Relaxed structures: NbVAl6

In NbVAl6, every Nb atom was replaced by Ti, Mo or Hf. Each began in the structure of NbVAl6, and the atoms and the lattice relaxed within its symmetry.

NbVAl6 (P4/mmm), relaxed in LDA (GPAW):
{"group": "P4/mmm", "cell": {"a": 3.754, "c": 8.348}, "sites": [["Al", "1b", 0, 0, 0.5], ["Al", "1c", 0.5, 0.5, 0], ["Al", "4i", 0, 0.5, 0.2564], ["Nb", "1a", 0, 0, 0], ["V", "1d", 0.5, 0.5, 0.5]]}

NbVAl6 (P4/mmm), relaxed in r2SCAN-L (VASP):
{"group": "P4/mmm", "cell": {"a": 3.782, "c": 8.387}, "sites": [["Al", "1b", 0, 0, 0.5], ["Al", "1c", 0.5, 0.5, 0], ["Al", "4i", 0, 0.5, 0.2568], ["Nb", "1a", 0, 0, 0], ["V", "1d", 0.5, 0.5, 0.5]]}

TiVAl6 (P4/mmm), relaxed in r2SCAN (our DFT code):
{"group": "P4/mmm", "cell": {"a": 3.781, "c": 8.417}, "sites": [["Al", "1b", 0, 0, 0.5], ["Al", "1c", 0.5, 0.5, 0], ["Al", "4i", 0, 0.5, 0.2549], ["Ti", "1a", 0, 0, 0], ["V", "1d", 0.5, 0.5, 0.5]]}

TiVAl6 (P4/mmm), relaxed in PBEsol (our DFT code):
{"group": "P4/mmm", "cell": {"a": 3.774, "c": 8.412}, "sites": [["Al", "1b", 0, 0, 0.5], ["Al", "1c", 0.5, 0.5, 0], ["Al", "4i", 0, 0.5, 0.2546], ["Ti", "1a", 0, 0, 0], ["V", "1d", 0.5, 0.5, 0.5]]}

TiVAl6 (P4/mmm), relaxed in LDA (GPAW):
{"group": "P4/mmm", "cell": {"a": 3.742, "c": 8.349}, "sites": [["Al", "1b", 0, 0, 0.5], ["Al", "1c", 0.5, 0.5, 0], ["Al", "4i", 0, 0.5, 0.2545], ["Ti", "1a", 0, 0, 0], ["V", "1d", 0.5, 0.5, 0.5]]}

TiVAl6 (P4/mmm), relaxed in r2SCAN+SOC (our DFT code):
{"group": "P4/mmm", "cell": {"a": 3.781, "c": 8.416}, "sites": [["Al", "1b", 0, 0, 0.5], ["Al", "1c", 0.5, 0.5, 0], ["Al", "4i", 0, 0.5, 0.2549], ["Ti", "1a", 0, 0, 0], ["V", "1d", 0.5, 0.5, 0.5]]}

TiVAl6 (P4/mmm), relaxed in r2SCAN-L (VASP):
{"group": "P4/mmm", "cell": {"a": 3.768, "c": 8.387}, "sites": [["Al", "1b", 0, 0, 0.5], ["Al", "1c", 0.5, 0.5, 0], ["Al", "4i", 0, 0.5, 0.2549], ["Ti", "1a", 0, 0, 0], ["V", "1d", 0.5, 0.5, 0.5]]}

TiVAl6 (P4/mmm), relaxed in HSE06 (our DFT code):
{"group": "P4/mmm", "cell": {"a": 3.772, "c": 8.442}, "sites": [["Al", "1b", 0, 0, 0.5], ["Al", "1c", 0.5, 0.5, 0], ["Al", "4i", 0, 0.5, 0.2553], ["Ti", "1a", 0, 0, 0], ["V", "1d", 0.5, 0.5, 0.5]]}

MoVAl6 (P4/mmm), relaxed in PBEsol (our DFT code):
{"group": "P4/mmm", "cell": {"a": 3.759, "c": 8.276}, "sites": [["Al", "1b", 0, 0, 0.5], ["Al", "1c", 0.5, 0.5, 0], ["Al", "4i", 0, 0.5, 0.2541], ["Mo", "1a", 0, 0, 0], ["V", "1d", 0.5, 0.5, 0.5]]}

MoVAl6 (P4/mmm), relaxed in LDA (GPAW):
{"group": "P4/mmm", "cell": {"a": 3.729, "c": 8.221}, "sites": [["Al", "1b", 0, 0, 0.5], ["Al", "1c", 0.5, 0.5, 0], ["Al", "4i", 0, 0.5, 0.2544], ["Mo", "1a", 0, 0, 0], ["V", "1d", 0.5, 0.5, 0.5]]}

MoVAl6 (P4/mmm), relaxed in r2SCAN+SOC (our DFT code):
{"group": "P4/mmm", "cell": {"a": 3.764, "c": 8.279}, "sites": [["Al", "1b", 0, 0, 0.5], ["Al", "1c", 0.5, 0.5, 0], ["Al", "4i", 0, 0.5, 0.2543], ["Mo", "1a", 0, 0, 0], ["V", "1d", 0.5, 0.5, 0.5]]}

MoVAl6 (P4/mmm), relaxed in r2SCAN-L (VASP):
{"group": "P4/mmm", "cell": {"a": 3.755, "c": 8.264}, "sites": [["Al", "1b", 0, 0, 0.5], ["Al", "1c", 0.5, 0.5, 0], ["Al", "4i", 0, 0.5, 0.2546], ["Mo", "1a", 0, 0, 0], ["V", "1d", 0.5, 0.5, 0.5]]}

MoVAl6 (P4/mmm), relaxed in HSE06 (our DFT code):
{"group": "P4/mmm", "cell": {"a": 3.752, "c": 8.291}, "sites": [["Al", "1b", 0, 0, 0.5], ["Al", "1c", 0.5, 0.5, 0], ["Al", "4i", 0, 0.5, 0.2547], ["Mo", "1a", 0, 0, 0], ["V", "1d", 0.5, 0.5, 0.5]]}

HfVAl6 (P4/mmm), relaxed in PBEsol (our DFT code):
{"group": "P4/mmm", "cell": {"a": 3.828, "c": 8.549}, "sites": [["Al", "1b", 0, 0, 0.5], ["Al", "1c", 0.5, 0.5, 0], ["Al", "4i", 0, 0.5, 0.2606], ["Hf", "1a", 0, 0, 0], ["V", "1d", 0.5, 0.5, 0.5]]}

HfVAl6 (P4/mmm), relaxed in LDA (GPAW):
{"group": "P4/mmm", "cell": {"a": 3.798, "c": 8.49}, "sites": [["Al", "1b", 0, 0, 0.5], ["Al", "1c", 0.5, 0.5, 0], ["Al", "4i", 0, 0.5, 0.2607], ["Hf", "1a", 0, 0, 0], ["V", "1d", 0.5, 0.5, 0.5]]}

HfVAl6 (P4/mmm), relaxed in r2SCAN+SOC (our DFT code):
{"group": "P4/mmm", "cell": {"a": 3.835, "c": 8.554}, "sites": [["Al", "1b", 0, 0, 0.5], ["Al", "1c", 0.5, 0.5, 0], ["Al", "4i", 0, 0.5, 0.2609], ["Hf", "1a", 0, 0, 0], ["V", "1d", 0.5, 0.5, 0.5]]}

HfVAl6 (P4/mmm), relaxed in r2SCAN-L (VASP):
{"group": "P4/mmm", "cell": {"a": 3.826, "c": 8.53}, "sites": [["Al", "1b", 0, 0, 0.5], ["Al", "1c", 0.5, 0.5, 0], ["Al", "4i", 0, 0.5, 0.2616], ["Hf", "1a", 0, 0, 0], ["V", "1d", 0.5, 0.5, 0.5]]}

HfVAl6 (P4/mmm), relaxed in HSE06 (our DFT code):
{"group": "P4/mmm", "cell": {"a": 3.835, "c": 8.583}, "sites": [["Al", "1b", 0, 0, 0.5], ["Al", "1c", 0.5, 0.5, 0], ["Al", "4i", 0, 0.5, 0.262], ["Hf", "1a", 0, 0, 0], ["V", "1d", 0.5, 0.5, 0.5]]}
